Relaxed surfaces of Co2Ge (Pnma)

Miller indices refer to the conventional cell with roughly a = 5.0 Å, b = 3.8 Å, c = 7.1 Å. A slab's termination, or an adsorbate's site, needn't be the most stable one. Unless it was free, the lattice is the bulk crystal's, which may come from another functional.

A (013) slab (32 Co and 16 Ge atoms, net moment 33.5 μB), relaxed in RPBE:
48
Lattice="5.0897 0 0 0 13.6927 0 0 0 20.5407" pbc="T T F"
Ge 0.973 1.916 6.86
Ge 1.571 8.762 6.86
Co 1.528 4.271 7.129
Co 1.017 11.117 7.129
Ge 3.983 4.549 7.164
Co 0.197 6.619 7.226
Ge 3.652 11.395 7.164
Co 2.347 13.465 7.226
Co 3.398 2.176 7.294
Co 4.237 9.023 7.294
Co 2.799 6.756 7.388
Co 4.835 13.602 7.388
Co 0.209 3.305 9.031
Co 2.336 10.152 9.031
Co 1.661 1.105 9.118
Ge 1.554 5.622 9.12
Co 0.883 7.951 9.118
Ge 0.99 12.468 9.12
Ge 4.084 1.218 9.356
Co 2.771 3.521 9.393
Co 4.224 5.772 9.387
Ge 3.551 8.065 9.356
Co 4.863 10.368 9.393
Co 3.41 12.618 9.387
Co 0.227 0.05 11.148
Co 2.318 6.896 11.148
Ge 1.539 2.353 11.184
Co 0.865 4.646 11.154
Ge 1.006 9.199 11.184
Co 1.679 11.492 11.154
Co 4.206 2.466 11.422
Ge 3.535 4.796 11.421
Co 3.428 9.312 11.422
Ge 4.099 11.642 11.421
Co 2.754 0.266 11.51
Co 4.88 7.112 11.51
Co 0.853 1.395 13.246
Co 2.291 3.662 13.153
Co 1.692 8.241 13.246
Co 0.254 10.508 13.153
Co 4.892 3.799 13.315
Co 2.742 10.645 13.315
Ge 1.107 5.869 13.377
Co 3.562 6.147 13.412
Ge 1.438 12.715 13.377
Co 4.073 12.993 13.412
Ge 3.518 1.656 13.68
Ge 4.116 8.502 13.68

A (013) slab with O added as an adsorbate (32 Co, 16 Ge and 1 O atoms, net moment 31.6 μB), relaxed in RPBE with the first 24 atoms held:
49
Lattice="5.0897 0 0 0 13.6927 0 0 0 20.5407" pbc="T T F"
Ge 0.973 1.916 5.61
Ge 1.571 8.762 5.61
Co 1.528 4.271 5.879
Ge 3.983 4.549 5.914
Co 1.017 11.117 5.879
Ge 3.652 11.395 5.914
Co 3.398 2.176 6.044
Co 0.197 6.619 5.976
Co 4.237 9.023 6.044
Co 2.347 13.465 5.976
Co 2.799 6.756 6.138
Co 4.835 13.602 6.138
Co 0.209 3.305 7.781
Co 2.336 10.152 7.781
Co 1.661 1.105 7.868
Ge 1.554 5.622 7.87
Co 0.883 7.951 7.868
Ge 0.99 12.468 7.87
Ge 4.084 1.218 8.106
Co 2.771 3.521 8.143
Co 4.224 5.772 8.137
Ge 3.551 8.065 8.106
Co 4.863 10.368 8.143
Co 3.41 12.618 8.137
Co 0.213 0.06 9.903
Ge 1.571 2.347 9.941
Co 0.896 4.621 9.934
Co 2.322 6.904 9.888
Ge 0.999 9.209 9.919
Co 1.67 11.496 9.91
Co 2.73 0.242 10.238
Co 4.242 2.492 10.19
Ge 3.548 4.793 10.153
Co 4.867 7.135 10.224
Co 3.419 9.321 10.164
Ge 4.1 11.643 10.169
Co 0.247 10.475 11.914
Co 0.861 1.413 11.995
Co 2.321 3.665 12.032
Ge 1.04 5.969 12.007
Co 1.7 8.267 11.973
Co 2.752 10.628 12.062
Ge 1.459 12.71 12.131
Co 4.901 3.868 12.18
Co 3.444 6.044 12.221
Co 4.116 12.902 12.188
Ge 3.498 1.521 12.313
Ge 4.128 8.404 12.372
O 3.507 4.497 13.26

A (013) slab with O added as an adsorbate (32 Co, 16 Ge and 1 O atoms, net moment 31.6 μB), relaxed in RPBE with the first 24 atoms held:
49
Lattice="5.0897 0 0 0 13.6927 0 0 0 20.5407" pbc="T T F"
Ge 0.973 1.916 5.61
Ge 1.571 8.762 5.61
Co 1.528 4.271 5.879
Ge 3.983 4.549 5.914
Co 1.017 11.117 5.879
Ge 3.652 11.395 5.914
Co 3.398 2.176 6.044
Co 0.197 6.619 5.976
Co 4.237 9.023 6.044
Co 2.347 13.465 5.976
Co 2.799 6.756 6.138
Co 4.835 13.602 6.138
Co 0.209 3.305 7.781
Co 2.336 10.152 7.781
Co 1.661 1.105 7.868
Ge 1.554 5.622 7.87
Co 0.883 7.951 7.868
Ge 0.99 12.468 7.87
Ge 4.084 1.218 8.106
Co 2.771 3.521 8.143
Co 4.224 5.772 8.137
Ge 3.551 8.065 8.106
Co 4.863 10.368 8.143
Co 3.41 12.618 8.137
Co 0.191 0.062 9.901
Ge 1.514 2.326 9.918
Co 0.882 4.627 9.921
Co 2.325 6.895 9.89
Ge 1.01 9.199 9.923
Co 1.677 11.492 9.91
Co 2.71 0.232 10.228
Co 4.191 2.523 10.158
Ge 3.538 4.816 10.197
Co 4.886 7.12 10.235
Co 3.431 9.313 10.167
Ge 4.105 11.635 10.163
Co 0.273 10.494 11.911
Co 2.36 3.516 11.96
Co 1.712 8.27 11.984
Co 0.934 1.421 12.067
Ge 1.082 5.934 12.066
Co 2.751 10.635 12.063
Ge 1.481 12.728 12.143
Co 4.895 3.844 12.173
Co 3.526 6.139 12.186
Co 4.127 12.87 12.189
Ge 3.609 1.467 12.261
Ge 4.13 8.48 12.411
O 1.069 2.934 13.188

A (013) slab with O added as an adsorbate (32 Co, 16 Ge and 1 O atoms, net moment 32.9 μB), relaxed in RPBE with the first 24 atoms held:
49
Lattice="5.0897 0 0 0 13.6927 0 0 0 20.5407" pbc="T T F"
Ge 0.973 1.916 5.61
Ge 1.571 8.762 5.61
Co 1.528 4.271 5.879
Ge 3.983 4.549 5.914
Co 1.017 11.117 5.879
Ge 3.652 11.395 5.914
Co 3.398 2.176 6.044
Co 0.197 6.619 5.976
Co 4.237 9.023 6.044
Co 2.347 13.465 5.976
Co 2.799 6.756 6.138
Co 4.835 13.602 6.138
Co 0.209 3.305 7.781
Co 2.336 10.152 7.781
Co 1.661 1.105 7.868
Ge 1.554 5.622 7.87
Co 0.883 7.951 7.868
Ge 0.99 12.468 7.87
Ge 4.084 1.218 8.106
Co 2.771 3.521 8.143
Co 4.224 5.772 8.137
Ge 3.551 8.065 8.106
Co 4.863 10.368 8.143
Co 3.41 12.618 8.137
Co 0.188 0.068 9.874
Ge 1.537 2.358 9.912
Co 0.866 4.652 9.91
Co 2.335 6.897 9.888
Ge 1.041 9.188 9.898
Co 1.683 11.509 9.944
Co 4.196 2.475 10.161
Ge 3.532 4.797 10.166
Co 4.908 7.096 10.249
Co 3.445 9.32 10.173
Ge 4.088 11.657 10.201
Co 2.711 0.246 10.298
Co 0.339 10.43 11.837
Co 2.274 3.671 11.901
Co 0.826 1.427 11.954
Co 1.729 8.227 11.976
Co 4.87 3.792 12.062
Ge 1.079 5.865 12.144
Ge 1.385 12.749 12.088
Co 3.531 6.099 12.17
Co 2.832 10.559 12.197
Co 4.163 13.021 12.243
Ge 3.48 1.642 12.387
Ge 4.165 8.421 12.378
O 2.794 12.181 13.25
